Relaxed structures: Pm-3m BaNbO3(100) on P41212 Ti5Si4(001)

5 cells of BaNbO3(100) on 2 of Ti5Si4(001), with [02-1] along [110]; the film is strained by +3.4% and +3.4% in the plane and −1.6% along its normal. The learned potential PET-MAD placed the film on the substrate, for up to three pairs of terminations. DFT then relaxed up to 6 Å on each side of the interface, with the rest of the substrate held and the rest of the film rigid, and the same atoms of each slab alone.

The interface (15 Ba, 15 Nb, 45 O, 32 Si and 40 Ti atoms), relaxed in r2SCAN+rVV10:
147
Lattice="6.6787 6.6787 0 -6.6787 6.6787 0 0 0 36" pbc="T T F"
Si -5.188 5.889 6.559
Si 1.491 5.889 6.559
Ti -0.103 0.994 6.868
Ti -3.391 4.314 6.943
Ti 3.288 4.314 6.943
Ti -0.103 7.673 6.868
Si 1.992 2.284 7.452
Si -2.076 6.37 7.539
Si 4.603 6.37 7.539
Si 1.992 8.963 7.452
Ti -0.01 4.422 8.076
Ti -0.01 11.101 8.076
Ti -2.178 2.222 8.347
Ti -2.178 8.901 8.347
Ti -4.351 6.715 8.904
Ti 2.328 6.715 8.904
Si 0.287 2.022 9.139
Si 0.287 8.701 9.139
Si -2.38 4.702 9.283
Si 4.299 4.702 9.283
Ti 2.348 3.311 9.863
Ti -1.004 6.71 9.922
Ti 5.675 6.71 9.922
Ti 2.348 9.99 9.863
Si 0.927 5.298 10.498
Si 0.927 11.976 10.498
Si -3.023 8.033 10.657
Si 3.656 8.033 10.657
Ti -1.04 3.318 11.023
Ti -1.04 9.996 11.023
Ti 1.143 1.149 11.424
Ti 1.143 7.827 11.424
Ti -3.357 5.646 11.807
Ti 3.322 5.646 11.807
Si 1.33 3.642 12.185
Si 1.33 10.321 12.185
Si -1.374 7.63 12.355
Si 5.304 7.63 12.355
Ti 0.012 5.672 12.913
Ti -3.37 9.032 12.944
Ti 0 12.343 12.936
Ti 3.3 9.009 12.982
Si -1.962 4.269 13.494
Si -4.708 6.987 13.648
Si -1.968 10.957 13.563
Si 1.998 6.967 13.699
Ti 0.012 2.343 14.026
Ti 0.01 8.996 14.069
Ti -4.486 4.487 14.446
Ti 2.189 4.492 14.481
Ti -2.365 6.644 14.709
Ti 4.372 6.666 14.841
Si -0.345 4.694 15.271
Si -4.329 8.671 15.289
Si -0.277 11.312 15.319
Si 2.333 8.657 15.357
Ti -2.357 3.335 15.887
Ti -5.655 6.635 15.993
Ti -2.333 9.986 16.024
Ti 1.078 6.573 16.118
Si -0.973 7.846 16.408
Si -3.646 5.488 16.649
Si -0.911 1.234 16.673
Si 3.068 5.347 16.798
Ti 1.173 3.48 17.042
Ti 1.548 10.299 17.341
Ti -3.328 7.883 17.515
Ti -1.495 5.533 17.633
Ti 3.376 7.816 17.604
Ti 5.408 5.425 17.654
Si -0.757 9.514 17.988
Si -1.195 3.027 18.068
Nb -4.158 5.891 19.198
O 1.833 3.96 19.33
Nb -2.941 10.107 19.28
O 1.871 10.566 19.331
O -3.547 8.01 19.43
Nb 1.24 8.511 19.443
O -2.079 5.435 19.537
Nb 5.391 7.295 19.477
O 3.264 7.886 19.543
Nb 0.055 4.779 19.552
O 4.731 5.283 19.562
O -6.086 6.583 19.675
O 0.619 6.667 19.675
O -0.891 9.223 19.688
O -0.846 2.705 19.758
Ba 1.283 1.914 21.406
Ba -2.839 3.35 21.405
Ba -1.573 7.316 21.418
Ba -0.077 11.28 21.416
O -4.102 5.919 21.514
Ba 2.659 5.994 21.467
O 1.334 8.728 21.514
O -2.927 10 21.475
O -0.154 4.676 21.565
O 5.189 7.248 21.556
O -0.793 2.627 23.518
O 1.873 3.976 23.531
Nb -0.118 4.637 23.495
O -2.145 5.302 23.543
O 4.546 5.287 23.524
Nb -4.137 5.953 23.457
O -6.124 6.637 23.515
O 0.549 6.654 23.5
Nb 5.222 7.325 23.483
O -3.473 7.973 23.499
O 3.223 7.972 23.531
Nb 1.208 8.636 23.475
O -0.805 9.309 23.476
Nb -2.804 9.989 23.455
O 1.878 10.658 23.544
Ba 1.207 1.965 25.452
Ba -2.8 3.3 25.452
O -0.126 4.637 25.506
O -4.133 5.972 25.506
Ba 2.543 5.972 25.452
Ba -1.464 7.308 25.452
O 5.217 7.308 25.506
O 1.21 8.644 25.506
O -2.798 9.98 25.506
Ba -0.128 11.315 25.452
O -0.792 2.633 27.52
O 1.878 3.971 27.518
Nb -0.126 4.64 27.534
O -2.129 5.307 27.518
O 4.551 5.305 27.52
Nb -4.133 5.975 27.534
O -6.136 6.643 27.518
O 0.543 6.641 27.52
Nb 5.217 7.311 27.534
O -3.464 7.976 27.52
O 3.214 7.978 27.518
Nb 1.21 8.647 27.534
O -0.793 9.314 27.518
Nb -2.797 9.983 27.534
O 1.879 10.648 27.52
Ba 1.214 1.97 29.316
Ba -2.793 3.306 29.316
Ba 2.55 5.977 29.316
Ba -1.457 7.313 29.316
Ba -0.122 11.32 29.316
O -0.131 4.63 29.485
O -4.139 5.966 29.485
O 5.212 7.302 29.485
O 1.204 8.638 29.485
O -2.803 9.973 29.485

The strained slab of Pm-3m BaNbO3(100) alone (15 Ba, 15 Nb and 45 O atoms), relaxed in r2SCAN+rVV10:
75
Lattice="6.6787 6.6787 0 -6.6787 6.6787 0 0 0 23.04" pbc="T T F"
O -0.893 2.594 6.554
O 1.771 3.926 6.554
Nb -0.226 4.587 6.608
O -2.236 5.261 6.554
O 4.45 5.266 6.554
Nb -4.233 5.923 6.608
O -6.243 6.598 6.554
O 0.443 6.601 6.554
Nb 5.117 7.259 6.608
O -3.565 7.937 6.554
O 3.107 7.933 6.554
Nb 1.11 8.594 6.608
O -0.901 9.269 6.554
Nb -2.897 9.93 6.608
O 1.779 10.609 6.554
Ba 1.107 1.923 8.393
Ba -2.901 3.259 8.393
Ba 2.442 5.931 8.393
Ba -1.565 7.266 8.393
Ba -0.229 11.274 8.393
O -0.229 4.597 8.493
O -4.237 5.933 8.493
O 5.114 7.268 8.493
O 1.106 8.604 8.493
O -2.901 9.94 8.493
O -0.896 2.59 10.521
O 1.776 3.925 10.521
Nb -0.229 4.594 10.515
O -2.232 5.261 10.521
O 4.447 5.261 10.52
Nb -4.236 5.93 10.515
O -6.239 6.597 10.521
O 0.44 6.597 10.521
Nb 5.114 7.266 10.515
O -3.568 7.933 10.52
O 3.111 7.932 10.521
Nb 1.107 8.601 10.515
O -0.896 9.268 10.521
Nb -2.9 9.937 10.515
O 1.775 10.604 10.52
Ba 1.107 1.922 12.474
Ba -2.901 3.257 12.474
O -0.227 4.594 12.528
O -4.234 5.93 12.528
Ba 2.442 5.929 12.474
Ba -1.565 7.265 12.474
O 5.116 7.265 12.528
O 1.109 8.601 12.528
O -2.898 9.937 12.528
Ba -0.229 11.272 12.474
O -0.893 2.591 14.541
O 1.778 3.928 14.54
O -2.23 5.264 14.54
O 4.45 5.262 14.541
O -6.237 6.6 14.54
O 0.443 6.598 14.541
O -3.565 7.934 14.541
O 3.113 7.936 14.54
O -0.894 9.271 14.54
O 1.778 10.605 14.541
Nb -0.227 4.597 14.555
Nb -4.234 5.933 14.555
Nb 5.116 7.268 14.555
Nb 1.109 8.604 14.555
Nb -2.898 9.94 14.555
Ba 1.113 1.927 16.338
Ba -2.894 3.263 16.338
Ba 2.449 5.934 16.338
Ba -1.558 7.27 16.338
Ba -0.222 11.277 16.338
O -0.232 4.588 16.507
O -4.239 5.923 16.507
O 5.111 7.259 16.507
O 1.104 8.595 16.507
O -2.904 9.931 16.507

The interface (15 Ba, 15 Nb, 45 O, 32 Si and 40 Ti atoms), relaxed in r2SCAN+rVV10:
147
Lattice="6.6787 6.6787 0 -6.6787 6.6787 0 0 0 36" pbc="T T F"
Si -1.523 2.876 6.502
Si -1.523 9.555 6.502
Ti -3.345 7.693 6.59
Ti 3.333 7.693 6.59
Si -5.164 5.889 6.882
Si 1.514 5.889 6.882
Ti -0.052 1.047 7.345
Ti -0.052 7.725 7.345
Ti -3.32 4.354 7.409
Ti 3.359 4.354 7.409
Si 1.943 2.44 8.059
Si -1.94 6.331 8.128
Si 4.739 6.331 8.128
Si 1.943 9.119 8.059
Ti -0.025 4.37 8.401
Ti -0.026 11.049 8.401
Ti -2.202 8.864 8.918
Ti 4.477 8.864 8.918
Ti -4.337 6.73 9.358
Ti 2.342 6.73 9.358
Si 0.281 2.024 9.682
Si 0.281 8.703 9.682
Si -2.374 4.701 9.819
Si 4.305 4.701 9.819
Ti 2.358 3.323 10.416
Ti 2.358 10.002 10.416
Ti -0.988 6.707 10.467
Ti 5.69 6.707 10.467
Si 0.943 5.302 10.993
Si 0.943 11.981 10.993
Si -3.032 8.018 11.186
Si 3.647 8.018 11.186
Ti -1.033 3.322 11.551
Ti -1.033 10.001 11.551
Ti 1.143 1.143 11.94
Ti 1.143 7.822 11.94
Ti -3.357 5.646 12.33
Ti 3.322 5.646 12.33
Si 1.361 3.664 12.713
Si 1.373 10.356 12.7
Si -1.407 7.627 12.896
Si 5.293 7.637 12.859
Ti -0.021 5.66 13.314
Ti -0.006 12.347 13.351
Ti -3.405 8.982 13.537
Ti 3.267 8.97 13.538
Si -1.978 4.26 14.019
Si -1.943 10.921 13.991
Si -4.743 6.942 14.282
Si 1.911 6.927 14.322
Ti 0.036 2.349 14.5
Ti 0.026 9.119 14.482
Ti 2.242 4.476 15.023
Ti 2.189 11.153 15.033
Ti 4.373 6.644 15.149
Ti -2.364 6.643 15.33
Si -0.242 4.812 15.645
Si -0.292 11.546 15.721
Si -4.352 8.657 15.916
Si 2.282 8.697 15.93
Ti -2.169 3.155 16.351
Ti -2.104 9.786 16.374
Si -0.787 1.149 16.805
Si -0.601 7.815 16.77
Ti -5.314 6.631 17.221
Si -3.445 5.042 17.276
Ti 1.647 6.737 17.437
Ti 0.56 3.254 17.528
Si 2.822 4.5 17.552
Ti 0.556 9.955 17.574
Ti 5.084 5.673 17.735
Ti -1.087 5.574 17.871
Nb -0.452 1.099 19.332
O -5.198 6.952 19.272
O 0.386 3.007 19.51
Nb -3.189 6.39 19.477
O 1.776 7.053 19.468
O -2.545 8.3 19.543
O 0.263 9.748 19.486
Nb -1.883 10.2 19.492
Nb 1.18 5.024 19.554
O 5.478 5.725 19.604
Nb 2.428 9.102 19.562
O -1.006 5.694 19.739
O 4.296 8.474 19.671
O -3.776 4.297 19.925
O 3.014 4.276 20.138
Ba -0.384 7.68 21.409
Ba 0.832 11.698 21.413
Ba 2.213 2.256 21.526
Ba -1.654 3.733 21.481
Ba 3.668 6.407 21.514
O -0.348 1.014 21.564
O 0.899 5.07 21.636
O -3.129 6.387 21.578
O 2.113 8.929 21.564
O -1.585 10.225 21.579
Nb -0.405 0.997 23.519
O -3.752 4.323 23.545
Nb 0.944 5.021 23.542
Nb -3.082 6.329 23.521
Nb 2.248 9.014 23.536
Nb -1.729 10.32 23.521
O 0.269 2.995 23.59
O 2.951 4.324 23.562
O -1.081 5.674 23.59
O 5.608 5.677 23.558
O -5.092 6.997 23.6
O 1.599 7.007 23.612
O -2.411 8.329 23.577
O 4.276 8.348 23.555
O 0.26 9.675 23.627
Ba 2.265 2.327 25.509
Ba -1.742 3.663 25.509
Ba 3.6 6.334 25.509
Ba -0.407 7.67 25.509
Ba 0.929 11.677 25.509
O -0.405 0.992 25.562
O 0.931 4.999 25.562
O -3.076 6.335 25.562
O 2.267 9.006 25.562
O -1.74 10.342 25.562
Nb -0.404 0.995 27.59
O 0.265 2.996 27.576
O -3.742 4.331 27.576
O 2.936 4.333 27.575
Nb 0.932 5.002 27.59
O -1.072 5.669 27.575
O 5.608 5.667 27.576
Nb -3.076 6.338 27.59
O -5.079 7.005 27.575
O 1.601 7.003 27.576
O -2.406 8.339 27.576
O 4.271 8.341 27.575
Nb 2.267 9.009 27.59
O 0.264 9.676 27.575
Nb -1.74 10.345 27.59
Ba 2.272 2.332 29.373
Ba -1.736 3.668 29.373
Ba 3.607 6.339 29.373
Ba -0.4 7.675 29.373
Ba 0.936 11.682 29.373
O -0.41 0.985 29.542
O 0.926 4.993 29.542
O -3.081 6.328 29.542
O 2.262 9 29.542
O -1.745 10.336 29.542

The interface (15 Ba, 15 Nb, 45 O, 32 Si and 40 Ti atoms), relaxed in r2SCAN+rVV10:
147
Lattice="6.6787 6.6787 0 -6.6787 6.6787 0 0 0 36" pbc="T T F"
Ti 2.132 4.404 6.533
Ti 2.132 11.082 6.533
Si -0.348 4.856 6.991
Si -0.348 11.535 6.991
Ti -2.399 6.627 7.108
Ti 4.28 6.627 7.108
Si -4.144 8.606 7.31
Si 2.535 8.606 7.31
Ti -2.258 3.427 7.862
Ti -2.258 10.106 7.862
Ti -5.616 6.709 7.964
Ti 1.062 6.709 7.964
Si -0.939 1.372 8.58
Si -0.939 8.051 8.58
Si -3.679 5.273 8.715
Si 3 5.273 8.715
Ti 1.043 3.377 8.975
Ti 1.043 10.056 8.975
Ti -1.138 5.537 9.435
Ti -1.138 12.216 9.435
Ti -3.3 7.701 9.862
Ti 3.379 7.701 9.862
Si -1.327 3.057 10.213
Si -1.327 9.735 10.213
Si -5.309 5.729 10.389
Si 1.37 5.729 10.389
Ti -0.024 0.992 10.94
Ti -0.024 7.671 10.94
Ti -3.312 4.324 11.032
Ti 3.367 4.324 11.032
Si 1.964 2.391 11.535
Si 1.964 9.07 11.535
Si -2 6.374 11.712
Si 4.679 6.374 11.712
Ti -0.017 4.372 12.091
Ti -0.017 11.051 12.091
Ti -2.196 2.196 12.48
Ti -2.196 8.875 12.48
Ti -4.332 6.731 12.876
Ti 2.323 6.693 12.896
Si 0.357 1.971 13.223
Si 0.342 8.652 13.273
Si -2.387 4.734 13.423
Si 4.296 4.721 13.421
Ti 2.351 9.99 13.946
Ti 2.346 3.334 13.976
Ti 5.672 6.726 14.021
Ti -1.011 6.734 14.068
Si 0.968 11.979 14.459
Si 0.935 5.326 14.601
Si 3.579 8.023 14.772
Si -3.053 8.055 14.815
Ti -0.929 3.269 14.945
Ti -1 9.96 15.078
Ti 1.147 1.178 15.563
Ti 1.097 7.82 15.681
Ti 3.317 5.63 15.839
Ti -3.369 5.68 15.872
Si 1.419 3.714 16.309
Si 1.394 10.351 16.282
Si 5.239 7.66 16.362
Si -1.439 7.633 16.505
Ti -0.058 12.343 16.699
Ti -0.024 5.637 17.036
Si -1.84 4.085 17.098
Ti 3.27 8.96 17.33
Ti -3.375 9.112 17.325
Si 4.623 4.692 17.76
Si -4.753 6.636 17.818
Si 2.153 6.69 17.838
Ti 0.045 2.273 17.971
Ti -0.354 9.514 17.979
Nb 2.364 4.397 19.167
Nb -2.538 7.244 19.298
O -3.544 9.104 19.339
Nb -0.173 12.468 19.322
O -0.69 1.218 19.538
Nb -1.598 3.386 19.521
O 4.494 5.182 19.543
Nb 1.354 8.521 19.504
O 3.231 9.288 19.475
O 0.491 3.723 19.56
O -4.753 6.514 19.56
O 1.885 6.469 19.636
O -0.714 8.034 19.59
O 0.486 10.516 19.596
O -2.017 5.343 19.748
Ba 1.252 1.828 21.417
Ba -4.152 4.614 21.42
Ba 3.963 7.172 21.382
O 2.533 4.427 21.454
Ba -0.065 5.885 21.492
O -2.763 7.339 21.468
O 1.315 8.568 21.539
Ba -1.516 9.898 21.456
O -0.107 12.585 21.53
O -1.485 3.2 21.568
Nb 2.558 4.534 23.44
O -0.774 1.2 23.533
Nb -1.45 3.198 23.495
O 0.561 3.877 23.512
O -2.109 5.232 23.498
O 4.566 5.207 23.483
O -4.768 6.546 23.494
O 1.916 6.531 23.495
Nb -2.763 7.224 23.451
O -0.761 7.883 23.497
Nb 1.253 8.559 23.488
O -3.44 9.223 23.535
O 3.244 9.221 23.548
O 0.563 10.561 23.514
Nb -0.105 12.551 23.473
Ba 1.235 1.873 25.447
Ba -4.107 4.544 25.447
Ba -0.1 5.88 25.447
Ba 3.907 7.216 25.447
Ba -1.436 9.887 25.447
O -1.435 3.211 25.501
O 2.572 4.547 25.501
O -2.771 7.218 25.501
O 1.236 8.554 25.501
O -0.1 12.561 25.501
O -0.765 1.208 27.513
Nb -1.432 3.211 27.529
O 0.568 3.88 27.515
Nb 2.575 4.547 27.529
O -2.101 5.215 27.513
O 4.576 5.216 27.515
O -4.774 6.552 27.515
O 1.906 6.551 27.513
Nb -2.768 7.218 27.529
O -0.767 7.888 27.515
Nb 1.239 8.554 27.529
O -3.437 9.223 27.513
O 3.24 9.223 27.515
O 0.571 10.558 27.513
Nb -0.097 12.562 27.529
Ba 1.241 1.88 29.311
Ba -4.102 4.551 29.311
Ba -0.095 5.887 29.311
Ba 3.912 7.223 29.311
Ba -1.431 9.894 29.311
O -1.442 3.206 29.48
O 2.566 4.541 29.48
O -2.777 7.213 29.48
O 1.23 8.549 29.48
O -0.106 12.556 29.48
